Relaxed point defects in MgZn3Se4 (I-42m)

Each is one defect in a periodic cell, named by the atoms that it adds and removes. Nearby atoms may have rearranged, and its site needn't be the most stable one. Unless it was free, the lattice is the bulk crystal's, which may come from another functional.

P in place of one Se atom (Mg6PSe23Zn18, charge +1), relaxed in r2SCAN:
48
Lattice="2.8694 -8.6082 -5.733 2.8694 8.6082 -5.733 8.6082 -2.8694 5.733" pbc="T T T"
Zn 5.734 -2.985 -8.627
Zn 5.627 2.848 -8.375
Se 4.293 -1.57 -7.251
Se 4.275 4.574 -7.258
Se 7.127 -4.447 -7.236
Se 10.075 -1.376 -7.075
P 6.535 1.681 -6.569
Zn 5.991 -0.457 -6.014
Zn 5.728 -5.776 -5.712
Mg 2.888 -2.98 -5.658
Mg 8.615 -3.009 -5.731
Mg 14.304 -2.787 -5.673
Mg 8.515 2.924 -5.625
Se 4.9 1.667 -4.828
Se 10.05 1.413 -4.263
Se 7.148 -7.129 -4.231
Se 4.308 -4.492 -4.179
Se 10.098 -4.435 -4.249
Se 7.165 -1.547 -4.237
Se 12.838 -1.367 -4.18
Se 7.189 4.582 -4.209
Se 4.296 7.16 -4.232
Zn 6.042 -8.911 -3.101
Zn 5.865 2.978 -2.956
Zn 5.716 -2.984 -2.879
Zn 11.47 -2.923 -2.876
Zn 8.615 -0.032 -2.899
Zn 8.634 -5.746 -2.782
Zn 2.537 -0.326 -2.605
Se 4.306 -1.457 -1.496
Se 10.005 -1.505 -1.5
Se 1.464 1.479 -1.482
Se 7.236 1.498 -1.546
Se 10.018 -7.257 -1.448
Se 7.179 -4.311 -1.427
Se 9.982 4.34 -1.429
Mg 11.521 0.057 -0.166
Zn 2.859 -2.809 0.001
Zn 8.559 -2.824 -0.048
Mg 5.772 0.072 -0.046
Zn 8.622 2.841 -0.026
Zn 8.635 -8.56 0.075
Se 9.958 -4.262 1.378
Se 7.218 -1.422 1.443
Se 10.034 1.41 1.4
Zn 8.488 -5.637 2.82
Zn 8.612 0.022 2.823
Zn 5.793 -2.734 2.945

P in place of one Se atom (Mg6PSe23Zn18, charge +3), relaxed in r2SCAN:
48
Lattice="2.8694 -8.6082 -5.733 2.8694 8.6082 -5.733 8.6082 -2.8694 5.733" pbc="T T T"
Zn 5.758 -2.984 -8.634
Zn 5.556 2.801 -8.543
Se 4.282 -1.54 -7.292
Se 7.118 -4.444 -7.225
Se 4.347 4.499 -7.215
Se 10.115 -1.425 -7.108
P 6.379 1.881 -6.485
Mg 8.604 -2.99 -5.753
Zn 5.729 -0.444 -5.841
Zn 5.732 -5.79 -5.721
Mg 2.896 -2.992 -5.675
Mg 8.563 2.979 -5.616
Se 4.888 1.72 -4.762
Se 10.076 -4.429 -4.274
Se 7.167 -1.48 -4.272
Se 10.07 1.392 -4.276
Se 7.145 -7.129 -4.222
Se 4.32 -4.516 -4.155
Se 12.787 -1.408 -4.232
Se 7.199 4.582 -4.18
Se 4.305 7.151 -4.232
Zn 6.093 -8.954 -3.138
Zn 5.717 -2.956 -2.885
Zn 11.402 -2.927 -2.9
Zn 8.621 -0.016 -2.888
Zn 8.647 -5.753 -2.809
Zn 5.938 3.019 -2.838
Zn 2.529 -0.333 -2.581
Se 10.031 -7.253 -1.46
Se 7.205 -4.296 -1.46
Se 4.313 -1.461 -1.495
Se 9.984 -1.522 -1.507
Se 1.473 1.485 -1.484
Se 7.261 1.48 -1.518
Se 10.051 4.258 -1.432
Mg 11.427 0.049 -0.156
Mg 11.46 -11.411 0.029
Zn 8.616 -8.555 -0.005
Zn 2.902 -2.778 0.028
Zn 8.554 -2.832 -0.038
Mg 5.773 0.066 -0.032
Zn 8.632 2.84 -0.009
Se 9.991 -4.27 1.377
Se 7.235 -1.434 1.449
Se 10.027 1.432 1.424
Zn 8.558 -5.675 2.775
Zn 8.62 0.016 2.816
Zn 5.871 -2.775 2.944

P in place of one Se atom (Mg6PSe23Zn18, atomic moments summing to 0.5 μB), relaxed in r2SCAN:
48
Lattice="2.8694 -8.6082 -5.733 2.8694 8.6082 -5.733 8.6082 -2.8694 5.733" pbc="T T T"
Mg 5.739 -0.003 -11.456
Zn 5.739 -2.845 -8.592
Zn 8.579 0.072 -8.543
Zn 5.788 2.831 -8.548
P 7.037 1.307 -7.303
Se 7.128 -4.325 -7.183
Se 10.099 -1.386 -7.209
Se 4.408 -1.314 -7.187
Se 4.335 4.342 -7.202
Zn 5.741 -5.734 -5.728
Mg 2.901 -2.837 -5.737
Mg 8.621 -2.848 -5.721
Zn 5.846 0.112 -5.68
Mg 8.554 2.808 -5.715
Mg 2.868 2.867 -5.717
Zn 5.722 5.734 -5.734
Se 7.137 -7.133 -4.271
Se 4.337 -4.347 -4.271
Se 12.871 -1.381 -4.26
Se 10.067 1.367 -4.257
Se 7.113 4.329 -4.265
Se 10.089 -4.338 -4.249
Se 7.13 -1.405 -4.229
Se 4.337 1.395 -4.23
Se 4.36 7.139 -4.249
Zn 8.609 -5.749 -2.873
Zn 5.727 -2.895 -2.861
Zn 11.482 -2.852 -2.862
Zn 2.862 -0.012 -2.854
Zn 11.469 2.864 -2.863
Zn 8.607 5.732 -2.867
Zn 8.599 -0.017 -2.834
Zn 5.722 2.878 -2.838
Se 10.018 -7.201 -1.465
Se 7.177 -4.317 -1.455
Se 4.257 -1.492 -1.464
Se 1.477 1.476 -1.464
Se 7.212 1.479 -1.452
Se 9.995 4.257 -1.463
Se 9.987 -1.499 -1.44
Zn 8.617 -8.604 -0.005
Zn 8.586 -2.904 0.01
Mg 5.733 -0.012 0.004
Zn 8.602 2.876 0.011
Se 9.997 -4.274 1.473
Se 7.217 -1.486 1.47
Se 10.001 1.488 1.482
Zn 8.611 -0.002 2.871

P in place of one Se atom (Mg6PSe23Zn18, charge +2, atomic moments summing to 0.6 μB), loosely relaxed in r2SCAN:
48
Lattice="2.8694 -8.6082 -5.733 2.8694 8.6082 -5.733 8.6082 -2.8694 5.733" pbc="T T T"
Zn 5.743 -2.994 -8.63
Zn 5.588 2.863 -8.494
Se 4.259 -1.58 -7.278
Se 7.118 -4.442 -7.22
Se 4.311 4.525 -7.233
Se 10.102 -1.399 -7.085
P 6.444 1.761 -6.475
Zn 5.865 -0.454 -6.004
Zn 5.73 -5.792 -5.716
Mg 2.879 -2.997 -5.655
Mg 8.618 -3.006 -5.739
Mg 8.539 3.003 -5.619
Se 4.9 1.683 -4.753
Se 10.087 -4.444 -4.262
Se 7.161 -1.496 -4.281
Se 10.038 1.414 -4.279
Se 7.154 -7.13 -4.231
Se 4.326 -4.499 -4.162
Se 12.819 -1.393 -4.193
Se 7.191 4.6 -4.188
Se 4.296 7.157 -4.226
Zn 6.094 -8.951 -3.141
Zn 5.729 -2.948 -2.891
Zn 11.42 -2.93 -2.888
Zn 8.616 -0.022 -2.893
Zn 5.903 3.018 -2.885
Zn 8.642 -5.756 -2.79
Zn 2.529 -0.333 -2.593
Se 7.198 -4.291 -1.456
Se 4.31 -1.457 -1.499
Se 9.991 -1.513 -1.503
Se 1.469 1.482 -1.485
Se 7.248 1.492 -1.534
Se 10.023 -7.266 -1.448
Se 10.024 4.295 -1.427
Mg 11.482 0.036 -0.155
Mg 11.452 -11.403 0.045
Zn 8.616 -8.548 0.049
Zn 2.875 -2.784 0.015
Zn 8.557 -2.826 -0.038
Mg 5.777 0.069 -0.038
Zn 8.632 2.835 -0.02
Se 9.972 -4.271 1.377
Se 7.225 -1.427 1.444
Se 10.037 1.407 1.408
Zn 8.518 -5.662 2.79
Zn 8.615 0.015 2.82
Zn 5.847 -2.758 2.953

P in place of one Se atom (Mg12PSe47Zn36, charge -1), relaxed in r2SCAN:
96
Lattice="-8.6082 -8.6082 -5.733 8.6082 -8.6082 -5.733 5.7388 -5.7388 11.466" pbc="T T T"
Se -1.481 -15.722 -9.989
Zn 0.1 -14.463 -8.486
P 1.399 -15.816 -7.181
Se -1.388 -12.875 -7.217
Se 4.356 -12.865 -7.188
Zn 0.098 -17.119 -5.835
Mg 2.816 -14.395 -5.787
Mg 2.863 -20.047 -5.736
Mg -2.837 -14.349 -5.733
Zn -5.744 -11.47 -5.722
Zn 0 -11.505 -5.742
Zn 5.74 -11.475 -5.731
Mg -2.889 -8.606 -5.718
Mg 2.869 -8.617 -5.734
Mg 8.605 -8.604 -5.694
Se 4.346 -15.812 -4.265
Se 1.4 -12.868 -4.26
Se 7.128 -12.869 -4.259
Se -7.119 -10.085 -4.261
Se -1.388 -10.092 -4.274
Se 4.341 -10.087 -4.261
Se -4.354 -7.14 -4.262
Se 1.388 -7.135 -4.264
Zn 2.87 -17.224 -2.896
Zn -0.003 -14.358 -2.895
Zn 5.732 -14.351 -2.874
Zn -2.875 -11.471 -2.864
Zn 2.866 -11.485 -2.875
Zn 8.599 -11.447 -2.873
Zn -0.008 -8.615 -2.866
Zn 5.765 -8.618 -2.875
Zn -2.893 -5.747 -2.87
Zn 2.877 -5.747 -2.867
Zn -5.857 -8.502 -2.761
Se 4.254 -18.693 -1.47
Se 1.478 -15.743 -1.479
Se 7.215 -15.734 -1.464
Se -1.475 -12.963 -1.476
Se 4.261 -12.954 -1.464
Se -4.268 -9.997 -1.493
Se 1.481 -9.998 -1.465
Se 7.212 -10.001 -1.454
Se -1.484 -7.22 -1.468
Se 4.273 -7.222 -1.471
Se 1.482 -4.266 -1.472
Mg 5.741 -17.229 0.009
Zn 2.862 -14.347 -0.009
Zn 8.616 -14.342 -0.001
Mg -0.012 -11.475 -0.005
Mg 5.745 -11.466 -0.006
Zn -2.903 -8.614 -0.01
Zn 2.875 -8.601 0
Mg -0.012 -5.734 -0.001
Se 7.193 -18.697 1.475
Se 4.252 -15.738 1.464
Se 9.995 -15.738 1.478
Se 1.468 -12.955 1.469
Se 7.209 -12.958 1.471
Se -1.484 -9.994 1.468
Se 4.257 -10.002 1.477
Se 9.978 -9.993 1.467
Se 1.472 -7.212 1.469
Se 7.217 -7.238 1.465
Se 4.267 -4.269 1.462
Zn 8.608 -17.251 2.86
Zn 2.88 -17.234 2.871
Zn 5.745 -14.363 2.867
Zn -0.006 -14.345 2.878
Zn 11.479 -14.347 2.867
Zn -2.871 -11.478 2.869
Zn 2.868 -11.483 2.872
Zn 8.62 -11.475 2.854
Zn -0.003 -8.609 2.869
Zn 5.75 -8.601 2.86
Zn 2.87 -5.732 2.867
Se 1.392 -15.833 4.256
Se 7.137 -15.838 4.263
Se -1.394 -12.863 4.276
Se 4.348 -12.881 4.265
Se 10.08 -12.873 4.266
Se 1.388 -10.09 4.261
Se 7.126 -10.097 4.262
Se 4.338 -7.138 4.269
Se 1.389 -4.336 4.26
Zn 5.732 -11.476 5.736
Zn 11.484 -11.489 5.739
Mg 2.856 -8.611 5.74
Mg 8.602 -8.606 5.723
Zn 5.732 -5.733 5.728
Zn -0.002 -11.466 5.765
Se 4.341 -10.086 7.207
Se 10.076 -10.083 7.193
Se 7.126 -7.128 7.201
Se 4.337 -4.34 7.196
Zn 5.737 -8.61 8.604
Se 4.268 -7.209 10.001

Sb in place of one Se atom (Mg6SbSe23Zn18, charge +3), loosely relaxed in r2SCAN:
48
Lattice="2.8694 -8.6082 -5.733 2.8694 8.6082 -5.733 8.6082 -2.8694 5.733" pbc="T T T"
Zn 5.788 -2.949 -8.627
Se 4.299 -1.491 -7.304
Se 7.129 -4.391 -7.214
Se 10.048 -1.376 -7.143
Se 4.615 4.283 -7.132
Sb 6.216 2.124 -6.682
Mg 2.909 -8.533 -5.768
Zn 5.777 -5.809 -5.782
Mg 8.607 -2.952 -5.743
Zn 5.459 -0.553 -5.517
Se 4.722 1.56 -4.526
Se 12.674 -1.474 -4.437
Se 7.161 -7.115 -4.265
Se 4.395 -4.422 -4.281
Se 10.093 -4.393 -4.279
Se 10.037 1.379 -4.278
Se 4.298 7.168 -4.274
Se 7.17 -1.486 -4.219
Se 7.199 4.599 -4.068
Zn 2.565 -5.66 -3.401
Zn 6.082 -8.928 -3.201
Zn 11.4 -2.894 -2.875
Zn 8.661 -5.75 -2.85
Zn 5.763 -2.955 -2.811
Zn 8.595 -0.002 -2.83
Zn 5.906 2.999 -2.789
Zn 2.606 -0.323 -2.621
Se 10.029 -7.264 -1.525
Se 7.251 -4.302 -1.451
Se 4.344 -1.46 -1.473
Se 10.01 -1.486 -1.482
Se 1.516 1.487 -1.545
Se 7.27 1.5 -1.47
Se 10.076 4.255 -1.425
Zn 8.551 -8.504 -0.095
Mg 11.505 -5.856 -0.062
Mg 11.457 0.012 -0.066
Zn 8.609 -2.85 -0.025
Mg 5.812 0.051 0
Zn 8.645 2.858 0.015
Zn 2.984 -2.744 0.1
Mg 5.767 -5.481 0.219
Se 10.037 -4.327 1.384
Se 10.055 1.464 1.429
Se 7.254 -1.473 1.454
Zn 8.41 -5.571 2.65
Zn 8.641 0.007 2.776
Zn 5.879 -2.74 3.016

Sb in place of one Se atom (Mg6SbSe23Zn18, charge +2, atomic moments summing to 0.6 μB), relaxed in r2SCAN:
48
Lattice="2.8694 -8.6082 -5.733 2.8694 8.6082 -5.733 8.6082 -2.8694 5.733" pbc="T T T"
Zn 5.824 -2.893 -8.686
Se 4.697 -1.027 -7.354
Sb 6.62 0.913 -7.438
Se 10.049 -1.377 -7.277
Se 4.314 4.256 -7.263
Se 7.108 -4.29 -7.152
Zn 5.712 -5.741 -5.769
Mg 2.941 -2.767 -5.746
Mg 8.639 -2.849 -5.723
Mg 8.667 2.911 -5.489
Zn 5.868 0.099 -5.098
Se 12.735 -1.392 -4.493
Se 4.331 7.034 -4.471
Se 7.114 -7.11 -4.293
Se 4.338 -4.328 -4.301
Se 10.097 -4.337 -4.252
Se 10.071 1.28 -4.247
Se 7.047 4.331 -4.243
Se 7.2 -1.532 -4.07
Se 4.245 1.451 -4.078
Zn 5.824 -8.808 -3.169
Zn 2.648 -5.666 -3.186
Zn 11.436 -2.77 -2.951
Zn 8.612 -5.734 -2.885
Zn 5.689 -2.955 -2.768
Zn 2.781 -0.041 -2.792
Zn 8.63 -0.044 -2.736
Zn 5.72 2.896 -2.742
Se 10.073 -7.119 -1.504
Se 4.247 -1.496 -1.471
Se 1.438 1.496 -1.465
Se 9.962 4.211 -1.54
Se 7.151 -4.383 -1.428
Se 10.009 -1.548 -1.395
Se 7.216 1.471 -1.433
Zn 8.566 -8.502 -0.176
Zn 2.895 -2.977 -0.133
Zn 8.547 -2.927 0.012
Mg 5.731 -0.02 -0.004
Mg 11.452 -0.015 0.035
Zn 8.605 2.878 0.005
Se 9.999 -4.284 1.456
Se 7.21 -1.48 1.463
Se 9.996 1.508 1.482
Zn 8.585 -5.775 2.809
Zn 5.741 -2.884 2.812
Zn 8.609 0.007 2.845
Mg 8.556 -2.897 5.623

Sb in place of one Se atom (Mg12SbSe47Zn36, charge -1), relaxed in r2SCAN:
96
Lattice="-8.6082 -8.6082 -5.733 8.6082 -8.6082 -5.733 5.7388 -5.7388 11.466" pbc="T T T"
Mg 0.015 -17.202 -11.419
Zn -0.014 -14.33 -8.609
Se -1.44 -12.822 -7.22
Se 4.402 -12.828 -7.209
Sb 1.416 -15.796 -7.144
Mg 2.861 -20.047 -5.732
Mg -2.835 -14.358 -5.738
Zn -0.005 -11.499 -5.743
Zn 5.771 -11.446 -5.739
Mg 2.862 -8.644 -5.723
Mg 2.969 -14.249 -5.628
Se 7.129 -12.872 -4.266
Se -1.389 -10.095 -4.261
Se 4.341 -10.102 -4.252
Se 1.39 -7.153 -4.265
Se -4.304 -7.138 -4.313
Se 7.084 -7.123 -4.291
Se 4.4 -15.837 -4.214
Se 1.376 -12.828 -4.207
Zn 2.866 -17.234 -2.885
Zn -0.002 -14.376 -2.871
Zn -2.851 -11.51 -2.862
Zn 8.601 -11.46 -2.87
Zn -5.73 -8.618 -2.88
Zn -0.006 -8.62 -2.859
Zn 5.752 -8.619 -2.868
Zn -2.88 -5.759 -2.875
Zn 2.877 -5.759 -2.875
Zn 5.771 -14.351 -2.837
Zn 2.858 -11.463 -2.824
Se 4.248 -18.704 -1.466
Se 1.475 -15.761 -1.469
Se 7.252 -15.734 -1.458
Se -1.467 -12.983 -1.454
Se 4.245 -12.975 -1.458
Se 7.163 -10.055 -1.459
Se -4.217 -10.044 -1.486
Se -1.485 -7.227 -1.466
Se 4.269 -7.22 -1.466
Se 1.472 -4.295 -1.49
Se 1.47 -9.983 -1.433
Mg 5.73 -17.199 -0.028
Zn 2.846 -14.354 -0.001
Zn 8.636 -14.339 0.004
Mg -0.013 -11.482 0.009
Mg 5.709 -11.499 0.013
Zn -2.887 -8.624 -0.01
Zn 2.872 -8.588 0.014
Zn 8.572 -8.644 0.036
Mg -0.013 -5.743 -0.003
Zn 2.86 -2.906 -0.018
Se 7.209 -18.647 1.424
Se 1.492 -1.53 1.434
Se 4.249 -15.739 1.462
Se 10.002 -15.736 1.482
Se 1.463 -12.962 1.477
Se 7.207 -12.974 1.465
Se -1.479 -10.004 1.48
Se 4.247 -9.998 1.484
Se 9.971 -10.05 1.525
Se 1.473 -7.204 1.476
Se 7.164 -7.241 1.525
Se 4.269 -4.284 1.461
Zn 2.838 -17.193 2.866
Zn 8.609 -17.243 2.862
Zn 5.744 -14.369 2.862
Zn 11.484 -14.355 2.875
Zn -0.025 -14.338 2.886
Zn -2.872 -11.483 2.878
Zn 2.868 -11.491 2.871
Zn 8.585 -11.512 2.889
Zn 0.01 -8.619 2.865
Zn 5.698 -8.601 2.907
Zn 2.865 -5.726 2.875
Se 1.362 -15.816 4.265
Se 7.129 -15.846 4.258
Se -1.398 -12.858 4.282
Se 4.358 -12.881 4.253
Se 10.06 -12.906 4.273
Se 1.399 -10.093 4.262
Se 7.111 -10.097 4.276
Se 4.31 -7.122 4.301
Se 1.396 -4.326 4.268
Mg 2.884 -14.365 5.715
Zn 5.737 -11.49 5.74
Zn 11.451 -11.494 5.717
Mg 8.589 -8.61 5.73
Zn 5.719 -5.724 5.749
Zn 0.002 -11.468 5.754
Mg 2.851 -8.62 5.753
Se 4.348 -10.094 7.202
Se 10.068 -10.085 7.191
Se 7.121 -7.126 7.203
Se 4.329 -4.332 7.209
Zn 5.741 -8.618 8.599
Se 4.302 -7.192 10.001

Sb in place of one Se atom (Mg12SbSe47Zn36, charge +1), relaxed in r2SCAN:
96
Lattice="-8.6082 -8.6082 -5.733 8.6082 -8.6082 -5.733 5.7388 -5.7388 11.466" pbc="T T T"
Zn -0.178 -14.326 -8.725
Sb 0.979 -16.243 -7.406
Se 4.269 -12.961 -7.199
Se -1.437 -12.833 -7.247
Mg -2.859 -14.35 -5.777
Zn -0.02 -11.463 -5.786
Zn 5.712 -11.531 -5.763
Mg 2.864 -8.657 -5.713
Mg 2.884 -14.305 -5.544
Zn 0.122 -17.098 -5.127
Se 7.049 -7.109 -4.46
Se 7.137 -12.861 -4.267
Se -1.39 -10.089 -4.29
Se 4.375 -10.119 -4.254
Se -4.372 -7.171 -4.28
Se 1.383 -7.154 -4.293
Se 4.357 -15.859 -4.248
Se 1.326 -12.85 -4.234
Zn 8.722 -11.49 -2.981
Zn -5.72 -8.791 -3.002
Zn 5.741 -8.517 -2.978
Zn 5.759 -14.346 -2.863
Zn -2.846 -11.499 -2.904
Zn 2.867 -11.475 -2.851
Zn 0 -8.613 -2.888
Zn -2.892 -5.788 -2.885
Zn 2.868 -5.764 -2.924
Zn 2.928 -17.214 -2.767
Zn -0.016 -14.306 -2.746
Se 7.593 -9.639 -1.62
Se 7.233 -15.74 -1.484
Se 4.346 -12.879 -1.464
Se -4.234 -10.038 -1.499
Se 1.475 -9.995 -1.477
Se -1.473 -7.218 -1.483
Se 4.277 -7.222 -1.506
Se 1.472 -4.315 -1.533
Se 4.31 -18.699 -1.446
Se 1.518 -15.703 -1.443
Se -1.5 -12.917 -1.416
Zn 2.935 -2.96 -0.136
Mg -0.008 -17.187 -0.011
Mg 5.775 -17.21 0.006
Zn 8.617 -14.355 -0.015
Zn 2.923 -14.286 -0.003
Mg -5.731 -11.478 -0.023
Mg 0.004 -11.446 0.019
Mg 5.843 -11.346 -0.023
Zn -2.867 -8.61 -0.047
Zn 2.871 -8.599 -0.031
Mg 0.004 -5.743 -0.014
Se 1.513 -1.574 1.261
Se 4.286 -15.721 1.435
Se 7.215 -12.923 1.417
Se 4.286 -9.971 1.443
Se 1.489 -7.215 1.448
Se 4.28 -4.284 1.434
Se 7.201 -18.735 1.463
Se 9.96 -15.761 1.474
Se 1.49 -12.942 1.451
Se -1.494 -9.976 1.458
Se 10.082 -10.106 1.649
Se 7.107 -7.135 1.641
Zn 2.856 -17.19 2.796
Zn 0.005 -14.347 2.835
Zn 5.744 -14.334 2.837
Zn -2.863 -11.477 2.844
Zn 2.884 -11.48 2.842
Zn 0.013 -8.612 2.844
Zn 2.878 -5.737 2.841
Zn 8.57 -17.252 2.862
Zn 11.464 -14.372 2.851
Zn 8.549 -11.545 2.934
Zn 5.662 -8.621 2.971
Se 1.41 -15.817 4.208
Se 7.127 -15.823 4.239
Se -1.39 -12.875 4.226
Se 4.349 -12.874 4.237
Se 1.39 -10.103 4.244
Se 1.395 -4.342 4.246
Se 10.043 -12.933 4.258
Se 7.111 -10.091 4.293
Se 4.29 -7.112 4.314
Zn 11.382 -11.431 5.622
Mg 2.867 -14.352 5.705
Zn -0.007 -11.501 5.71
Zn 5.707 -11.495 5.734
Mg 2.829 -8.628 5.746
Zn 5.715 -5.724 5.757
Se 4.311 -10.114 7.2
Se 10.064 -10.076 7.161
Se 7.112 -7.127 7.192
Se 4.319 -4.344 7.214
Zn 5.733 -8.632 8.564
Se 4.223 -7.276 9.962
Mg 5.722 -5.766 11.376

Sb in place of one Se atom (Mg12SbSe47Zn36, atomic moments summing to 0.5 μB), relaxed in r2SCAN:
96
Lattice="-8.6082 -8.6082 -5.733 8.6082 -8.6082 -5.733 5.7388 -5.7388 11.466" pbc="T T T"
Zn -0.064 -14.257 -8.671
Sb 1.316 -15.9 -7.284
Se 4.326 -12.89 -7.22
Se -1.451 -12.82 -7.228
Zn -0.024 -11.478 -5.764
Zn 5.733 -11.486 -5.756
Mg 2.855 -8.639 -5.724
Mg 8.602 -8.614 -5.734
Mg 2.949 -14.265 -5.574
Se 7.123 -12.868 -4.276
Se -1.392 -10.092 -4.27
Se 4.344 -10.111 -4.262
Se -4.29 -7.141 -4.334
Se 1.381 -7.147 -4.274
Se 7.086 -7.12 -4.313
Se 4.37 -15.865 -4.238
Se 1.345 -12.849 -4.236
Zn 5.757 -14.348 -2.864
Zn -2.85 -11.506 -2.878
Zn 2.862 -11.474 -2.85
Zn 8.617 -11.47 -2.885
Zn -5.639 -8.663 -2.939
Zn 0.001 -8.62 -2.869
Zn 5.749 -8.61 -2.885
Zn -2.867 -5.764 -2.882
Zn 2.873 -5.756 -2.888
Zn 2.851 -17.233 -2.841
Zn -0.026 -14.356 -2.833
Se 4.254 -18.707 -1.47
Se 1.474 -15.738 -1.461
Se 7.239 -15.73 -1.484
Se 4.264 -12.958 -1.475
Se -4.219 -10.055 -1.48
Se 1.471 -10.001 -1.458
Se 7.25 -9.971 -1.466
Se -1.482 -7.228 -1.472
Se 4.264 -7.229 -1.488
Se 1.474 -4.291 -1.496
Se -1.483 -12.966 -1.447
Mg 5.731 -17.192 -0.041
Zn 2.873 -14.343 0.002
Zn 8.627 -14.348 -0.008
Mg -0.007 -11.48 0.006
Mg 5.749 -11.464 -0.022
Mg 11.463 -11.467 -0.01
Zn -2.864 -8.639 -0.024
Zn 2.874 -8.606 -0.008
Mg 5.745 -5.75 -0.023
Mg -0.006 -5.746 -0.007
Zn 2.867 -2.911 -0.029
Zn 8.59 -8.62 0.196
Se 7.215 -18.653 1.4
Se 7.207 -12.966 1.443
Se 1.492 -1.517 1.423
Se 4.256 -15.741 1.455
Se 9.992 -15.745 1.471
Se 1.476 -12.959 1.463
Se 9.99 -10.064 1.545
Se -1.478 -10.004 1.474
Se 4.259 -10.006 1.457
Se 1.481 -7.215 1.458
Se 7.146 -7.212 1.542
Se 4.268 -4.279 1.456
Zn 2.826 -17.191 2.842
Zn 8.588 -17.228 2.843
Zn 5.746 -14.358 2.843
Zn 11.476 -14.36 2.86
Zn -0.009 -14.344 2.853
Zn -2.869 -11.488 2.863
Zn 2.874 -11.487 2.851
Zn 8.562 -11.523 2.897
Zn 0.013 -8.613 2.852
Zn 5.679 -8.62 2.906
Zn 2.871 -5.738 2.859
Se 1.361 -15.822 4.249
Se 4.362 -12.877 4.233
Se 1.393 -10.098 4.247
Se 1.392 -4.342 4.25
Se 7.127 -15.839 4.25
Se -1.401 -12.878 4.255
Se 10.055 -12.911 4.26
Se 7.104 -10.093 4.27
Se 4.308 -7.129 4.295
Mg 2.895 -14.371 5.682
Zn -0.004 -11.49 5.716
Zn 5.724 -11.491 5.729
Zn 11.429 -11.482 5.689
Mg 2.842 -8.627 5.742
Mg 8.582 -8.605 5.726
Zn 5.71 -5.731 5.744
Se 4.339 -10.096 7.198
Se 10.065 -10.085 7.178
Se 7.114 -7.128 7.196
Se 4.323 -4.338 7.206
Zn 5.741 -8.624 8.589
Se 4.26 -7.23 9.984

Li in place of one Mg atom (LiMg5Se24Zn18, charge +1), relaxed in r2SCAN:
48
Lattice="2.8694 -8.6082 -5.733 2.8694 8.6082 -5.733 8.6082 -2.8694 5.733" pbc="T T T"
Zn 5.761 -2.885 -8.63
Se 9.862 -1.316 -7.281
Se 7.141 -4.332 -7.222
Se 4.366 -1.382 -7.247
Se 7.163 1.379 -7.169
Se 4.409 4.34 -7.119
Zn 11.397 -0.112 -5.899
Zn 5.771 -5.75 -5.806
Mg 8.556 -2.862 -5.722
Zn 5.69 0.015 -5.724
Mg 8.68 2.815 -5.646
Se 12.6 -2.03 -4.848
Se 7.082 -7.158 -4.303
Se 4.393 -4.289 -4.318
Se 7.136 -1.336 -4.257
Se 4.373 1.425 -4.256
Se 4.318 7.072 -4.312
Se 9.834 -4.447 -4.178
Se 10.193 1.278 -4.239
Se 7.23 4.333 -4.202
Zn 5.608 -8.597 -3.022
Zn 11.348 -3.061 -2.909
Zn 5.773 -2.813 -2.868
Zn 5.761 2.897 -2.851
Zn 8.464 -5.862 -2.768
Zn 8.623 -0.029 -2.806
Zn 2.922 0.07 -2.805
Zn 3.305 -5.398 -2.537
Se 4.299 -1.455 -1.457
Se 10.034 -1.533 -1.486
Se 1.51 1.541 -1.525
Se 7.297 1.542 -1.467
Se 9.988 -7.262 -1.446
Se 7.158 -4.277 -1.433
Se 9.73 4.877 -0.868
Mg 11.48 -5.706 -0.062
Zn 8.568 -2.885 -0.013
Li 0.439 0.036 -0.037
Mg 5.793 0.039 -0.004
Mg 11.447 -0.034 0.024
Zn 2.986 -2.808 0.1
Zn 8.493 2.941 0.146
Se 9.987 1.511 1.431
Se 10.051 -4.211 1.466
Se 7.227 -1.476 1.478
Zn 9.052 -6.056 2.537
Zn 8.637 0.016 2.841
Zn 5.64 -2.697 2.914
